Relaxed structures from a DFT study of CH3CHCH3 adsorbed on Si-terminated C54-TiSi2(111)

They can include metastable forms and reference structures, such as a clean host or a free molecule. Learned potentials proposed many of the starting structures, and made any amorphous part.

A slab (C3H7Si48Ti24), relaxed in rev-vdW-DF2 with the first 30 atoms held:
82
Lattice="11.8869 0 0 -3.2621 11.4608 0 0 0 25" pbc="T T F"
Si 0.07 2.651 6
Si 6.014 2.651 6
Si 2.945 6.471 6
Si 8.889 6.471 6
Si -0.123 10.292 6
Si 5.82 10.292 6
Si 3.042 1.896 6.934
Si 8.986 1.896 6.934
Si -0.026 5.716 6.934
Si 5.917 5.716 6.934
Si 2.849 9.536 6.934
Si 8.792 9.536 6.934
Ti 5.072 0.384 7.256
Ti 11.016 0.384 7.256
Ti 2.004 4.204 7.256
Ti 7.947 4.204 7.256
Ti -1.065 8.024 7.256
Ti 4.879 8.024 7.256
Ti -0.968 3.448 8.19
Ti 4.975 3.448 8.19
Ti 1.907 7.269 8.19
Ti 7.85 7.269 8.19
Ti -1.162 11.089 8.19
Ti 4.782 11.089 8.19
Si 1.062 1.936 8.512
Si 7.005 1.936 8.512
Si 3.937 5.757 8.512
Si 9.88 5.757 8.512
Si 0.868 9.577 8.512
Si 6.812 9.577 8.512
Si 3.797 8.841 9.45
Si 3.997 1.208 9.46
Si 9.938 1.21 9.459
Si 0.93 5.024 9.458
Si 6.871 5.029 9.458
Si -2.135 8.852 9.458
Si 2.924 3.45 9.732
Si 8.862 3.452 9.731
Si -0.145 7.268 9.732
Si 5.792 7.273 9.728
Si 2.728 11.087 9.723
Si 8.668 11.089 9.736
Si -0.057 2.682 10.543
Si 5.888 2.7 10.541
Si 2.819 6.512 10.548
Si 8.772 6.517 10.546
Si -0.232 10.344 10.543
Si 5.702 10.362 10.571
Ti 1.988 1.178 11.124
Ti 7.927 1.189 11.113
Ti -1.074 4.999 11.121
Ti 4.867 5 11.128
Ti 1.808 8.825 11.124
Ti 7.736 8.828 11.12
Ti 4.948 0.433 11.901
Ti 10.888 0.442 11.916
Ti 1.867 4.265 11.896
Ti 7.805 4.265 11.899
Ti -1.199 8.078 11.899
Ti 4.744 8.071 11.898
Si 6.698 6.556 12.248
Si -2.306 10.376 12.229
Si 3.701 10.399 12.234
Si 3.815 2.737 12.26
Si 9.755 2.745 12.253
Si 0.757 6.569 12.259
Si 0.212 2.639 12.903
Si 6.151 2.606 12.899
Si 3.095 6.426 12.914
Si 9.033 6.419 12.909
Si 6.027 10.055 12.944
Si 0.028 10.225 12.904
H 10.77 0.305 14.133
C 6.742 11.007 14.472
H 8.421 1.057 14.624
H 8.273 9.455 14.791
C 8.928 0.307 15.248
C 7.502 10.004 15.352
H 4.9 11.076 15.635
H 6.809 9.264 15.784
H 9.379 0.828 16.109
H 7.997 10.533 16.184

A slab (C3H7Si48Ti24), relaxed in rev-vdW-DF2 with the first 30 atoms held:
82
Lattice="11.8869 0 0 -3.2621 11.4608 0 0 0 25" pbc="T T F"
Si 0.07 2.651 6
Si 6.014 2.651 6
Si 2.945 6.471 6
Si 8.889 6.471 6
Si -0.123 10.292 6
Si 5.82 10.292 6
Si 3.042 1.896 6.934
Si 8.986 1.896 6.934
Si -0.026 5.716 6.934
Si 5.917 5.716 6.934
Si 2.849 9.536 6.934
Si 8.792 9.536 6.934
Ti 5.072 0.384 7.256
Ti 11.016 0.384 7.256
Ti 2.004 4.204 7.256
Ti 7.947 4.204 7.256
Ti -1.065 8.024 7.256
Ti 4.879 8.024 7.256
Ti -0.968 3.448 8.19
Ti 4.975 3.448 8.19
Ti 1.907 7.269 8.19
Ti 7.85 7.269 8.19
Ti -1.162 11.089 8.19
Ti 4.782 11.089 8.19
Si 1.062 1.936 8.512
Si 7.005 1.936 8.512
Si 3.937 5.757 8.512
Si 9.88 5.757 8.512
Si 0.868 9.577 8.512
Si 6.812 9.577 8.512
Si 4.001 1.209 9.46
Si 9.931 1.208 9.456
Si 0.933 5.027 9.462
Si 6.876 5.03 9.46
Si 3.804 8.849 9.453
Si -2.136 8.852 9.462
Si 2.925 3.451 9.738
Si 8.868 3.454 9.737
Si -0.145 7.269 9.735
Si 5.798 7.272 9.731
Si 2.733 11.093 9.722
Si 8.672 11.089 9.733
Si -0.051 2.696 10.54
Si 5.904 2.7 10.545
Si 2.827 6.52 10.546
Si 8.768 6.53 10.546
Si -0.234 10.339 10.542
Si 5.683 10.344 10.585
Ti 2 1.178 11.126
Ti 7.945 1.181 11.126
Ti -1.075 5.005 11.126
Ti 4.873 4.999 11.135
Ti 1.813 8.832 11.128
Ti 7.735 8.84 11.15
Ti 4.959 0.424 11.906
Ti 10.85 0.426 11.884
Ti 1.864 4.259 11.907
Ti 7.81 4.271 11.904
Ti -1.201 8.086 11.9
Ti 4.744 8.082 11.885
Si 3.823 2.733 12.256
Si 9.757 2.742 12.27
Si 0.756 6.572 12.261
Si 6.698 6.572 12.264
Si -2.324 10.389 12.262
Si 3.752 10.396 12.253
Si 0.205 2.582 12.899
Si 6.156 2.601 12.906
Si 3.094 6.423 12.908
Si 9.038 6.414 12.906
Si 0.012 10.246 12.902
Si 6.058 10.104 13.101
C 6.18 10.062 15.04
H 7.941 8.748 15.057
H 8.314 10.477 15.239
H 7.944 0.186 15.306
H 9.628 0.755 15.347
H 5.477 9.257 15.327
C 7.588 9.691 15.505
C 5.7 11.387 15.637
H 7.611 9.573 16.602
H 5.692 11.332 16.739

A slab (C3H7Si48Ti24), relaxed in rev-vdW-DF2 with the first 30 atoms held:
82
Lattice="11.8869 0 0 -3.2621 11.4608 0 0 0 25" pbc="T T F"
Si 0.07 2.651 6
Si 6.014 2.651 6
Si 2.945 6.471 6
Si 8.889 6.471 6
Si -0.123 10.292 6
Si 5.82 10.292 6
Si 3.042 1.896 6.934
Si 8.986 1.896 6.934
Si -0.026 5.716 6.934
Si 5.917 5.716 6.934
Si 2.849 9.536 6.934
Si 8.792 9.536 6.934
Ti 5.072 0.384 7.256
Ti 11.016 0.384 7.256
Ti 2.004 4.204 7.256
Ti 7.947 4.204 7.256
Ti -1.065 8.024 7.256
Ti 4.879 8.024 7.256
Ti -0.968 3.448 8.19
Ti 4.975 3.448 8.19
Ti 1.907 7.269 8.19
Ti 7.85 7.269 8.19
Ti -1.162 11.089 8.19
Ti 4.782 11.089 8.19
Si 1.062 1.936 8.512
Si 7.005 1.936 8.512
Si 3.937 5.757 8.512
Si 9.88 5.757 8.512
Si 0.868 9.577 8.512
Si 6.812 9.577 8.512
Si 3.997 1.209 9.453
Si 9.945 1.211 9.462
Si 0.932 5.029 9.46
Si 6.862 5.027 9.456
Si -2.136 8.847 9.461
Si 3.807 8.851 9.46
Si 8.866 3.447 9.736
Si 2.926 3.453 9.723
Si -0.144 7.271 9.737
Si 5.798 7.274 9.737
Si 2.73 11.092 9.73
Si 8.673 11.09 9.735
Si -0.04 2.699 10.542
Si 2.835 6.521 10.545
Si 8.765 6.515 10.538
Si -0.243 10.34 10.544
Si 5.699 10.349 10.546
Si 5.875 2.705 10.583
Ti 2.006 1.192 11.129
Ti 7.93 1.2 11.147
Ti -1.07 4.998 11.127
Ti 4.876 5.002 11.127
Ti 1.803 8.819 11.133
Ti 7.743 8.825 11.126
Ti 4.934 0.439 11.881
Ti 10.877 0.446 11.9
Ti 1.891 4.245 11.906
Ti 7.784 4.249 11.887
Ti -1.203 8.082 11.904
Ti 4.74 8.092 11.904
Si 9.753 2.748 12.272
Si 3.948 2.755 12.258
Si 0.754 6.553 12.257
Si 6.688 6.565 12.27
Si -2.314 10.393 12.261
Si 3.627 10.393 12.263
Si 0.206 2.607 12.901
Si 3.087 6.422 12.906
Si 9.022 6.416 12.895
Si 0.022 10.244 12.906
Si 5.964 10.239 12.907
Si 6.258 2.443 13.087
C 6.49 2.403 15.011
H 7.36 1.726 15.125
H 7.754 4.194 15.124
H 5.047 0.778 15.321
H 6.025 4.5 15.406
H 4.373 2.407 15.547
C 6.84 3.779 15.58
C 5.272 1.787 15.701
H 7.007 3.72 16.669
H 5.441 1.711 16.789

A slab (C3H7Si48Ti24), relaxed in rev-vdW-DF2 with the first 30 atoms held:
82
Lattice="11.8869 0 0 -3.2621 11.4608 0 0 0 25" pbc="T T F"
Si 0.07 2.651 6
Si 6.014 2.651 6
Si 2.945 6.471 6
Si 8.889 6.471 6
Si -0.123 10.292 6
Si 5.82 10.292 6
Si 3.042 1.896 6.934
Si 8.986 1.896 6.934
Si -0.026 5.716 6.934
Si 5.917 5.716 6.934
Si 2.849 9.536 6.934
Si 8.792 9.536 6.934
Ti 5.072 0.384 7.256
Ti 11.016 0.384 7.256
Ti 2.004 4.204 7.256
Ti 7.947 4.204 7.256
Ti -1.065 8.024 7.256
Ti 4.879 8.024 7.256
Ti -0.968 3.448 8.19
Ti 4.975 3.448 8.19
Ti 1.907 7.269 8.19
Ti 7.85 7.269 8.19
Ti -1.162 11.089 8.19
Ti 4.782 11.089 8.19
Si 1.062 1.936 8.512
Si 7.005 1.936 8.512
Si 3.937 5.757 8.512
Si 9.88 5.757 8.512
Si 0.868 9.577 8.512
Si 6.812 9.577 8.512
Si 4.001 1.21 9.46
Si 9.945 1.207 9.462
Si 0.929 5.029 9.453
Si 6.876 5.032 9.462
Si 3.794 8.849 9.455
Si -2.136 8.85 9.46
Si 8.867 3.449 9.735
Si 2.923 3.452 9.732
Si -0.142 7.273 9.722
Si 5.797 7.269 9.732
Si 2.731 11.095 9.738
Si 8.675 11.092 9.738
Si -0.048 2.7 10.546
Si 5.893 2.71 10.546
Si 8.779 6.52 10.542
Si -0.233 10.341 10.545
Si 5.698 10.337 10.54
Si 2.808 6.524 10.584
Ti 1.998 1.179 11.135
Ti 7.937 1.185 11.127
Ti -1.062 5.012 11.128
Ti 1.809 8.821 11.127
Ti 7.749 8.819 11.126
Ti 4.86 5.021 11.151
Ti 10.876 0.44 11.907
Ti 4.935 0.451 11.904
Ti 1.869 4.263 11.886
Ti 7.811 4.266 11.9
Ti -1.179 8.065 11.905
Ti 4.714 8.068 11.883
Si 3.823 2.752 12.265
Si 9.768 2.752 12.261
Si 0.874 6.575 12.251
Si 6.691 6.569 12.258
Si -2.314 10.374 12.257
Si 3.62 10.383 12.272
Si 0.219 2.603 12.908
Si 6.161 2.596 12.907
Si 9.025 6.425 12.902
Si 0.019 10.241 12.906
Si 5.955 10.224 12.898
Si 3.181 6.29 13.099
C 3.301 6.258 15.038
H 5.218 5.186 15.072
H 5.361 6.95 15.249
H 2.708 5.368 15.321
H 1.603 7.628 15.298
H 3.195 8.418 15.343
C 4.742 6.076 15.514
C 2.645 7.507 15.632
H 4.773 5.965 16.611
H 2.641 7.452 16.734
